Relaxed structures: P31c Si3N4(10-10) on Cmcm La3TaO7(001)

2 cells of Si3N4(10-10) on 2 of La3TaO7(001), with [1-210] along [010]; the film is strained by −0.5% and −2.8% in the plane and +1.1% along its normal. The learned potential PET-MAD placed the film on the substrate, for up to three pairs of terminations. DFT then relaxed up to 6 Å on each side of the interface, with the rest of the substrate held and the rest of the film rigid, and the same atoms of each slab alone.

The interface (30 La, 96 N, 70 O, 72 Si and 10 Ta atoms), relaxed in r2SCAN+rVV10:
278
Lattice="-4.2081 6.2433 0 -9.2628 -6.2433 0 0 0 51.84" pbc="T T F"
O -7.96 -5.176 6.822
O -8.208 -0.805 6.824
O -1.473 -0.805 6.824
O -5.433 1.067 6.822
O -8.528 2.657 6.79
O -1.793 2.657 6.79
La -8.605 -3.038 6.873
La -9.952 0.588 6.864
La -3.217 0.588 6.864
La -6.077 3.206 6.873
O -6.591 -2.692 8.356
O -11.026 -1.144 8.353
O -4.291 -1.144 8.353
O -4.063 3.551 8.356
Ta -4.654 -3.089 8.622
La -13.363 -0.158 8.558
La -6.628 -0.158 8.558
Ta -2.127 3.154 8.622
O -9.451 -3.385 8.993
O -9.322 1.249 8.989
O -2.587 1.249 8.989
O -6.924 2.858 8.993
La -7.554 -3.319 10.605
O -4.929 -2.681 10.596
O -7.805 -0.982 10.559
La -10.088 -0.487 10.606
La -3.353 -0.487 10.606
O -12.157 0.623 10.564
O -5.421 0.623 10.564
La -5.027 2.925 10.605
O -2.401 3.562 10.596
O -5.278 5.261 10.559
O -9.432 -3.503 12.243
O -9.212 1.186 12.243
O -2.477 1.186 12.243
O -6.905 2.741 12.243
Ta -4.631 -3.122 12.51
La -6.736 0 12.51
La 0 0 12.51
Ta -2.104 3.122 12.51
O -6.566 -2.741 12.777
O -10.994 -1.186 12.777
O -4.259 -1.185 12.777
O -4.039 3.503 12.777
O -8.168 -5.273 14.447
La -8.424 -2.955 14.447
O -8.046 -0.651 14.447
O -1.31 -0.651 14.447
La -10.098 0.456 14.447
La -3.362 0.456 14.447
O -5.641 0.97 14.447
O -8.567 2.717 14.447
O -1.831 2.717 14.447
La -5.897 3.288 14.447
O -6.566 -2.741 16.118
O -10.994 -1.186 16.118
O -4.259 -1.185 16.118
O -4.039 3.503 16.118
Ta -4.631 -3.122 16.384
La -6.736 0 16.384
La 0 0 16.384
Ta -2.104 3.122 16.384
O -9.432 -3.503 16.651
O -9.212 1.186 16.651
O -2.477 1.186 16.651
O -6.905 2.741 16.651
La -7.574 -3.288 18.322
O -4.904 -2.717 18.322
O -7.83 -0.97 18.322
La -10.108 -0.456 18.322
La -3.373 -0.456 18.322
O -12.161 0.651 18.322
O -5.425 0.651 18.322
La -5.047 2.955 18.322
O -2.377 3.527 18.322
O -5.303 5.273 18.322
O -6.866 2.791 19.922
O -9.224 1.184 19.972
O -2.597 1.225 20.031
O -9.519 -3.559 20.119
La -6.848 0.19 20.1
Ta -4.636 -3.073 20.311
La -13.403 -0.053 20.284
Ta -2.177 3.136 20.348
O -4.285 -1.17 20.506
O -4.118 3.591 20.502
O -6.569 -2.885 20.609
O -10.996 -1.197 20.598
O -8.031 -0.61 21.932
O -5.707 0.908 22.017
O -8.353 2.665 22.085
La -5.896 3.234 22.149
O -8.047 -5.262 22.247
La -8.511 -2.875 22.204
O -1.294 -0.739 22.164
La -3.416 0.376 22.166
La -9.935 0.757 22.273
O -2.216 2.75 22.345
La -6.728 -0.132 23.773
O -6.663 -3.009 23.958
La -9.341 -6.006 24.099
O -4.493 -1.248 24.059
O -9.619 -3.648 24.179
O -9.098 -1.021 24.199
O -2.318 0.786 24.186
O -4.65 1.966 24.195
Ta -2.157 2.616 24.423
O -3.38 4.292 24.39
O -8.424 1.769 24.519
Ta -5.171 -2.661 24.996
Si -9.327 -1.374 25.752
Si -4.791 1.762 25.786
N -10.897 -2.038 26.143
Si -8.018 1.431 26.107
Si -3.324 4.516 26.067
N -6.352 1.111 26.176
N -6.191 -1.597 26.532
N -13.076 -0.224 26.5
N -8.615 -2.757 26.605
N -8.874 0.042 26.637
N -4.05 0.377 26.591
N -1.696 1.68 26.553
N -4.257 3.166 26.616
N -8.462 2.916 26.705
Si -10.163 -3.249 27.197
Si -5.573 -0.131 27.162
Si -7.319 -2.381 27.623
Si -2.701 0.771 27.573
Si -4.272 6.033 28.133
Si -8.912 2.903 28.337
N -1.785 -0.451 28.404
Si -8.921 -0.038 28.369
Si -4.282 3.087 28.356
N -6.418 -3.573 28.486
N -3.597 4.581 28.846
N -10.367 -2.916 28.88
N -7.987 -1.366 28.875
N -10.528 -0.147 28.895
N -5.758 0.175 28.856
N -8.23 1.434 28.923
N -3.38 1.746 28.88
N -5.894 2.978 28.891
N -8.728 -5.097 29.062
N -4.075 -1.974 29.156
Si -11.242 1.334 29.405
Si -6.57 4.485 29.397
Si -11.272 -1.586 29.465
Si -6.619 1.531 29.469
Si -9.647 -3.98 29.999
Si -5.014 -0.837 30.021
Si -7.844 -1.624 30.563
Si -3.211 1.504 30.559
N -8.526 -3.126 30.998
N -6.184 -1.575 31.027
N -3.901 0.013 31.016
N -1.548 1.539 31.023
N -10.84 1.316 31.096
N -6.19 4.45 31.097
N -11.189 -1.485 31.192
N -6.543 1.629 31.193
N -8.559 -0.356 31.501
N -3.928 2.766 31.501
Si -10.243 -0.151 31.782
Si -5.612 2.97 31.782
Si -7.626 -4.025 32.171
Si -2.994 -0.903 32.171
Si -7.414 0.659 32.32
Si -2.783 3.781 32.32
Si -5.825 -1.712 32.712
Si -1.193 1.41 32.712
N -8.771 -5.038 32.992
N -4.14 -1.917 32.992
N -6.769 -3.048 33.31
N -2.137 0.073 33.31
N -11.021 -3.355 33.374
N -6.39 -0.233 33.374
N -10.615 0 33.475
N -8.312 1.566 33.491
N -5.984 3.122 33.475
N -3.68 4.688 33.491
Si -12.277 -0.049 33.941
Si -7.645 3.073 33.941
Si -9.427 0.699 34.486
Si -4.796 3.821 34.486
Si -6.82 -3.159 35.041
Si -2.188 -0.037 35.041
Si -6.783 -0.238 35.057
Si -2.152 2.884 35.057
N -8.482 -0.455 35.328
N -3.851 2.667 35.328
N -6.09 -1.708 35.613
N -12.439 0.195 35.642
N -1.459 1.413 35.613
N -10.134 1.751 35.632
N -7.808 3.317 35.642
N -5.503 4.873 35.632
N -8.405 -3.271 35.661
N -3.773 -0.149 35.661
N -10.796 -2.016 35.943
N -6.165 1.106 35.943
Si -9.136 -4.721 36.23
Si -9.097 -1.799 36.215
Si -4.505 -1.599 36.23
Si -4.466 1.323 36.215
Si -11.742 -0.863 36.788
Si -7.11 2.259 36.788
Si -9.96 1.512 37.332
Si -5.329 4.634 37.332
N -10.629 0.008 37.783
N -8.298 1.559 37.8
N -5.998 3.13 37.783
N -3.667 4.681 37.8
N -8.704 -1.796 37.898
N -4.073 1.326 37.898
N -9.084 -4.608 37.961
N -4.452 -1.486 37.961
N -6.455 -3.477 38.28
N -1.823 -0.356 38.28
Si -8.139 -3.273 38.562
Si -3.508 -0.151 38.562
Si -9.73 -0.903 38.951
Si -5.098 2.219 38.951
Si -5.31 -2.462 39.1
Si -0.678 0.659 39.1
Si -7.929 1.41 39.492
Si -3.297 4.531 39.492
N -10.875 -1.917 39.771
N -6.244 1.205 39.771
N -8.873 0.073 40.089
N -4.241 3.195 40.089
N -8.482 -3.143 40.244
N -6.213 -1.554 40.227
N -13.125 -0.233 40.153
N -3.851 -0.021 40.244
N -1.582 1.568 40.227
N -8.494 2.888 40.153
Si -10.15 -3.19 40.671
Si -5.519 -0.069 40.671
Si -7.287 -2.426 41.251
Si -2.656 0.696 41.251
Si -8.881 -0.018 41.82
Si -4.25 3.104 41.82
Si -8.859 2.906 41.874
Si -4.227 6.027 41.874
N -6.353 -3.505 42.202
N -1.721 -0.383 42.202
N -10.313 -2.955 42.342
N -5.682 0.167 42.342
N -8.118 1.428 42.342
N -3.486 4.55 42.342
N -7.964 -1.34 42.365
N -3.333 1.781 42.365
N -10.318 -0.15 42.727
N -5.687 2.972 42.727
N -8.642 -5.191 42.814
N -4.011 -2.07 42.814
Si -11.164 -1.598 42.874
Si -6.533 1.524 42.874
Si -7.165 -4.397 43.518
Si -9.598 -3.987 43.519
Si -2.534 -1.275 43.518
Si -4.966 -0.865 43.519
Si -7.781 -1.742 44.032
Si -3.149 1.379 44.032
N -8.312 -3.252 44.297
N -3.68 -0.131 44.297
N -6.216 -1.226 44.641
Si -10.088 -0.029 44.571
N -1.585 1.896 44.641
Si -5.457 3.092 44.571
N -11.078 -1.502 44.684
N -6.447 1.62 44.684
N -10.507 1.476 44.887
N -5.876 4.598 44.887
N -8.526 -0.51 45.056
N -3.895 2.612 45.056
Si -7.003 0.166 45.194
Si -2.371 3.287 45.194

The strained slab of P31c Si3N4(10-10) alone (96 N and 72 Si atoms), relaxed in r2SCAN+rVV10:
168
Lattice="-4.2081 6.2433 0 -9.2628 -6.2433 0 0 0 33.6" pbc="T T F"
Si -9.328 -1.39 7.25
Si -4.697 1.732 7.251
N -10.842 -2.068 7.367
N -6.21 1.053 7.367
N -12.831 -0.087 7.52
N -8.199 3.035 7.52
N -8.769 0.065 7.723
N -4.137 3.187 7.723
N -8.534 -2.782 7.786
N -3.902 0.34 7.786
Si -7.776 1.528 7.848
Si -3.145 4.65 7.848
N -5.988 -1.702 8.123
N -1.357 1.42 8.123
Si -10.098 -3.309 8.387
Si -5.466 -0.187 8.387
Si -4.843 -2.849 8.905
Si -7.279 -2.431 8.904
Si -0.211 0.273 8.905
Si -2.648 0.691 8.904
Si -8.847 -0.047 9.541
Si -4.215 3.074 9.541
N -6.32 -3.633 9.614
N -1.689 -0.511 9.614
N -7.998 1.41 9.681
N -3.366 4.532 9.681
N -10.277 -2.905 10.06
N -7.986 -1.395 10.088
N -10.426 -0.138 10.081
N -5.645 0.217 10.06
N -3.355 1.726 10.088
N -5.795 2.984 10.081
N -8.662 -5.068 10.21
N -4.03 -1.946 10.21
Si -11.17 1.338 10.546
Si -6.538 4.459 10.546
Si -11.193 -1.58 10.602
Si -6.562 1.542 10.602
Si -9.592 -3.992 11.175
Si -4.96 -0.87 11.175
Si -7.82 -1.637 11.76
Si -3.188 1.485 11.76
N -8.518 -3.121 12.204
N -6.152 -1.585 12.191
N -3.886 0.001 12.204
N -1.521 1.536 12.191
N -11.21 -1.478 12.333
N -10.821 1.31 12.261
N -6.579 1.644 12.333
N -6.19 4.431 12.261
N -8.545 -0.363 12.667
N -3.914 2.758 12.667
Si -10.23 -0.159 12.948
Si -5.598 2.963 12.948
Si -7.612 -4.032 13.337
Si -2.981 -0.91 13.337
Si -7.4 0.652 13.486
Si -2.769 3.774 13.486
Si -5.811 -1.719 13.878
Si -1.18 1.402 13.878
N -8.757 -5.046 14.158
N -4.126 -1.924 14.158
N -11.007 -3.363 14.54
N -6.755 -3.056 14.476
N -6.376 -0.241 14.54
N -2.123 0.066 14.476
N -10.601 -0.007 14.641
N -5.97 3.114 14.641
N -8.298 1.559 14.657
N -3.667 4.681 14.657
Si -12.263 -0.057 15.107
Si -7.632 3.065 15.107
Si -9.414 0.692 15.652
Si -4.782 3.814 15.652
Si -6.806 -3.167 16.207
Si -6.769 -0.245 16.223
Si -2.175 -0.045 16.207
Si -2.138 2.876 16.223
N -8.469 -0.463 16.494
N -3.837 2.659 16.494
N -8.391 -3.279 16.827
N -6.077 -1.716 16.779
N -3.76 -0.157 16.827
N -12.426 0.188 16.808
N -1.445 1.406 16.779
N -10.121 1.744 16.798
N -7.794 3.309 16.808
N -5.489 4.865 16.798
N -10.783 -2.023 17.109
N -6.151 1.098 17.109
Si -9.122 -4.729 17.396
Si -9.084 -1.806 17.381
Si -4.491 -1.607 17.396
Si -4.452 1.315 17.381
Si -11.728 -0.87 17.954
Si -7.097 2.251 17.954
Si -9.947 1.504 18.498
Si -5.315 4.626 18.498
N -10.615 0.001 18.95
N -5.984 3.123 18.95
N -8.285 1.552 18.966
N -3.653 4.674 18.966
N -9.07 -4.615 19.127
N -8.691 -1.803 19.064
N -4.439 -1.493 19.127
N -4.059 1.319 19.064
N -6.441 -3.485 19.446
N -1.81 -0.363 19.446
Si -8.126 -3.28 19.728
Si -3.494 -0.159 19.728
Si -9.716 -0.91 20.117
Si -5.085 2.211 20.117
Si -5.296 -2.47 20.266
Si -0.665 0.652 20.266
Si -7.915 1.402 20.657
Si -3.284 4.524 20.657
N -10.861 -1.924 20.937
N -6.23 1.197 20.937
N -13.111 -0.241 21.32
N -8.859 0.066 21.255
N -8.48 2.881 21.32
N -4.228 3.188 21.255
N -8.469 -3.15 21.41
N -6.2 -1.562 21.393
N -3.837 -0.028 21.41
N -1.568 1.56 21.393
Si -10.136 -3.198 21.837
Si -5.505 -0.076 21.837
Si -7.274 -2.434 22.417
Si -2.642 0.688 22.417
Si -8.868 -0.025 22.986
Si -8.845 2.898 23.04
Si -4.236 3.096 22.986
Si -4.214 6.02 23.04
N -6.339 -3.512 23.368
N -1.708 -0.391 23.368
N -10.3 -2.962 23.508
N -7.95 -1.348 23.531
N -5.668 0.16 23.508
N -8.104 1.42 23.508
N -3.319 1.774 23.531
N -3.473 4.542 23.508
N -10.304 -0.158 23.893
N -5.673 2.964 23.893
N -8.628 -5.199 23.98
N -3.997 -2.077 23.98
Si -11.151 -1.605 24.04
Si -6.519 1.517 24.04
Si -7.152 -4.404 24.684
Si -9.584 -3.994 24.685
Si -2.521 -1.283 24.684
Si -4.953 -0.873 24.685
Si -7.767 -1.75 25.198
Si -3.136 1.372 25.198
N -8.298 -3.26 25.463
N -3.667 -0.138 25.463
Si -10.074 -0.037 25.737
Si -5.443 3.085 25.737
N -6.203 -1.233 25.807
N -1.571 1.889 25.807
N -11.065 -1.509 25.851
N -6.433 1.612 25.851
N -10.493 1.469 26.053
N -5.862 4.59 26.053
N -8.512 -0.517 26.222
N -3.881 2.604 26.222
Si -6.989 0.158 26.36
Si -2.358 3.28 26.36

The interface (30 La, 96 N, 70 O, 72 Si and 10 Ta atoms), relaxed in r2SCAN+rVV10:
278
Lattice="-4.2081 6.2433 0 -9.2628 -6.2433 0 0 0 51.84" pbc="T T F"
O -9.265 1.31 6.548
O -2.53 1.31 6.548
O -9.532 -3.408 6.558
O -7.004 2.835 6.558
La -13.352 -0.172 6.85
La -6.617 -0.172 6.85
O -6.568 -2.549 6.976
O -11.167 -1.118 6.983
O -4.432 -1.118 6.983
Ta -8.837 3.112 6.96
Ta -2.101 3.112 6.96
O -4.041 3.694 6.976
O -8.174 -5.349 8.648
La -8.291 -3.019 8.572
O -7.965 -0.669 8.643
O -1.229 -0.669 8.643
La -10.086 0.312 8.571
La -3.351 0.312 8.571
O -5.647 0.894 8.648
La -5.764 3.225 8.572
O -8.587 2.718 8.768
O -1.851 2.718 8.768
O -6.55 -2.727 10.413
O -11.006 -1.199 10.408
O -4.271 -1.199 10.408
O -4.023 3.517 10.413
La -6.71 -0.038 10.659
Ta -8.818 3.091 10.712
Ta -2.082 3.091 10.712
La -4.183 6.205 10.659
O -9.42 -3.518 10.911
O -9.203 1.169 10.917
O -2.468 1.169 10.917
O -6.893 2.725 10.911
La -7.574 -3.288 12.599
O -4.904 -2.717 12.599
O -7.83 -0.97 12.599
La -10.108 -0.456 12.599
La -3.373 -0.456 12.599
O -12.161 0.651 12.599
O -5.425 0.651 12.599
La -5.047 2.955 12.599
O -2.377 3.527 12.599
O -5.303 5.273 12.599
O -9.432 -3.503 14.269
O -9.212 1.186 14.269
O -2.477 1.186 14.269
O -6.905 2.741 14.269
Ta -4.631 -3.122 14.536
La -6.736 0 14.536
La 0 0 14.536
Ta -2.104 3.122 14.536
O -6.566 -2.741 14.803
O -10.994 -1.186 14.803
O -4.259 -1.185 14.803
O -4.039 3.503 14.803
O -8.168 -5.273 16.473
La -8.424 -2.955 16.473
O -8.046 -0.651 16.473
O -1.31 -0.651 16.473
La -10.098 0.456 16.473
La -3.362 0.456 16.473
O -5.641 0.97 16.473
O -8.567 2.717 16.473
O -1.831 2.717 16.473
La -5.897 3.288 16.473
O -6.566 -2.741 18.144
O -10.994 -1.186 18.144
O -4.259 -1.185 18.144
O -4.039 3.503 18.144
Ta -4.631 -3.122 18.41
La -6.736 0 18.41
La 0 0 18.41
Ta -2.104 3.122 18.41
O -9.432 -3.503 18.677
O -9.212 1.186 18.677
O -2.477 1.186 18.677
O -6.905 2.741 18.677
La -7.522 -3.3 20.324
O -4.902 -2.738 20.32
O -7.843 -0.946 20.346
La -3.346 -0.526 20.289
O -12.133 0.645 20.318
O -5.401 0.669 20.311
O -5.263 5.245 20.316
La -10.114 -0.426 20.4
La -5.067 2.963 20.39
O -2.431 3.594 20.401
O -2.328 1.149 21.881
O -9.436 -3.565 21.958
O -6.928 2.789 22.043
O -9.274 1.228 22.079
La -6.729 0.024 22.189
Ta -2.108 3.128 22.249
La -9.283 -6.132 22.316
O -4.418 -1.086 22.426
Ta -8.843 3.112 22.367
O -6.611 -2.595 22.482
O -10.817 -1.351 22.748
O -3.969 3.061 22.781
O -1.603 -0.894 23.657
O -7.812 -5.048 23.785
La -3.396 0.45 23.826
La -8.416 -2.913 23.988
O -8.577 2.817 24.217
O -7.763 -0.579 24.283
O -1.681 2.495 24.318
O -5.766 0.757 24.521
La -6.104 3.284 24.513
La -9.971 0.733 24.588
Si -6.66 -0.249 25.583
Si -1.926 2.498 25.922
N -7.711 -1.805 26.433
N -2.393 -1.416 26.416
N -3.14 1.301 26.354
N -6.813 -4.426 26.532
N -9.698 -3.774 26.734
N -5.222 -0.602 26.65
N -7.705 0.699 26.689
N -2.962 3.711 26.677
Si -3.516 -0.3 26.842
Si -7.968 -3.358 26.976
N -10.216 -0.557 27.066
N -5.631 2.591 27.079
Si -8.556 -0.67 27.363
Si -3.988 2.472 27.35
Si -11.406 -1.543 27.805
Si -6.816 1.597 27.831
Si -10.942 0.889 27.947
Si -6.407 4.059 27.935
Si -5.319 -0.778 28.377
Si -9.866 -3.891 28.471
N -3.58 -0.559 28.622
N -12.194 -0.221 28.553
N -7.574 2.916 28.604
N -8.17 -3.686 28.73
N -10.755 -2.564 29.036
N -5.9 -2.202 29.045
N -6.142 0.558 29.027
N -1.268 0.911 29.019
N -3.763 2.11 29.019
N -8.384 -1.004 29.051
N -9.79 1.307 29.202
N -5.175 4.441 29.157
Si -2.895 0.74 29.549
Si -9.005 2.828 29.523
Si -4.362 5.943 29.502
Si -7.512 -2.359 29.595
Si -4.518 3.162 30.124
Si -9.134 0.036 30.154
Si -10.928 -2.32 30.707
Si -6.292 0.798 30.703
N -5.622 2.329 31.145
N -3.308 3.842 31.146
N -4.687 -3.08 31.229
N -10.257 -0.796 31.153
N -0.054 0.041 31.216
N -7.927 0.713 31.171
N -7.419 -2.401 31.313
N -2.791 0.708 31.285
N -10.021 -3.469 31.626
N -5.39 -0.348 31.626
Si -5.832 -1.986 31.908
Si -1.201 1.136 31.908
Si -8.441 1.894 32.296
Si -3.809 5.016 32.296
Si -8.651 -2.789 32.445
Si -4.019 0.333 32.445
Si -10.252 -0.426 32.837
Si -5.621 2.696 32.837
N -9.81 1.213 33.117
N -5.179 4.335 33.117
N -11.845 -0.799 33.435
N -7.214 2.322 33.435
N -9.094 -1.504 33.499
N -4.463 1.617 33.499
N -8.147 -3.961 33.617
N -5.832 -2.387 33.6
N -3.515 -0.84 33.617
N -1.2 0.735 33.6
Si -6.501 -3.909 34.066
Si -1.869 -0.787 34.066
Si -9.369 -4.67 34.611
Si -4.738 -1.549 34.611
Si -9.246 -1.867 35.182
Si -11.967 -0.805 35.166
Si -4.614 1.254 35.182
Si -7.336 2.316 35.166
N -10.085 -3.361 35.453
N -5.453 -0.239 35.453
N -10.349 -0.674 35.738
N -5.718 2.448 35.738
N -8.66 -5.72 35.757
N -6.335 -4.151 35.767
N -4.028 -2.598 35.757
N -1.704 -1.03 35.767
N -8.034 0.889 35.786
N -3.403 4.011 35.786
N -7.768 -1.799 36.068
N -3.137 1.323 36.068
Si -6.93 -0.305 36.34
Si -2.298 2.817 36.34
Si -9.653 0.755 36.355
Si -5.021 3.877 36.355
Si -7.054 -3.108 36.913
Si -2.423 0.014 36.913
Si -8.816 -5.469 37.457
Si -4.185 -2.348 37.457
N -8.148 -3.946 37.925
N -5.829 -2.403 37.909
N -3.517 -0.825 37.925
N -1.198 0.719 37.909
N -6.779 0.058 38.024
N -2.148 3.179 38.024
N -9.528 0.761 38.086
N -4.897 3.883 38.086
N -12.125 -0.348 38.405
N -7.494 2.774 38.405
Si -7.936 1.136 38.687
Si -3.305 4.257 38.687
Si -6.336 -1.228 39.076
Si -1.705 1.894 39.076
Si -10.755 0.333 39.225
Si -6.123 3.454 39.225
Si -8.148 -3.548 39.617
Si -3.517 -0.426 39.617
N -7.706 -1.909 39.896
N -3.075 1.213 39.896
N -9.741 -3.921 40.215
N -5.11 -0.799 40.215
N -6.99 -4.626 40.279
N -2.359 -1.504 40.279
N -10.252 -0.845 40.352
N -7.944 0.769 40.37
N -5.621 2.276 40.352
N -3.313 3.891 40.37
Si -8.615 -0.759 40.796
Si -3.983 2.363 40.796
Si -11.463 -1.514 41.376
Si -6.832 1.608 41.376
Si -9.829 -3.895 41.945
Si -5.198 -0.773 41.945
Si -11.319 1.272 41.999
Si -6.687 4.394 41.999
N -12.113 -0.243 42.327
N -7.481 2.879 42.327
N -8.203 -3.73 42.467
N -10.711 -2.548 42.49
N -8.457 -0.999 42.467
N -3.571 -0.608 42.467
N -6.079 0.573 42.49
N -3.826 2.123 42.467
N -5.859 -2.055 42.852
N -1.228 1.066 42.852
N -9.903 1.39 42.939
N -5.272 4.511 42.939
Si -7.519 -2.297 42.999
Si -2.887 0.825 42.999
Si -9.145 0.052 43.644
Si -8.613 2.46 43.643
Si -4.514 3.174 43.644
Si -3.982 5.582 43.643
Si -11.015 -2.228 44.157
Si -6.383 0.894 44.157
N -7.982 0.968 44.422
N -3.351 4.09 44.422
Si -5.661 -1.888 44.696
Si -1.03 1.234 44.696
N -7.398 -2.253 44.809
N -9.949 -0.971 44.766
N -2.766 0.869 44.809
N -5.317 2.15 44.766
N -9.054 -5.962 45.012
N -4.423 -2.841 45.012
N -10.152 -3.381 45.181
N -5.521 -0.259 45.181
Si -8.954 -2.222 45.319
Si -4.323 0.899 45.319
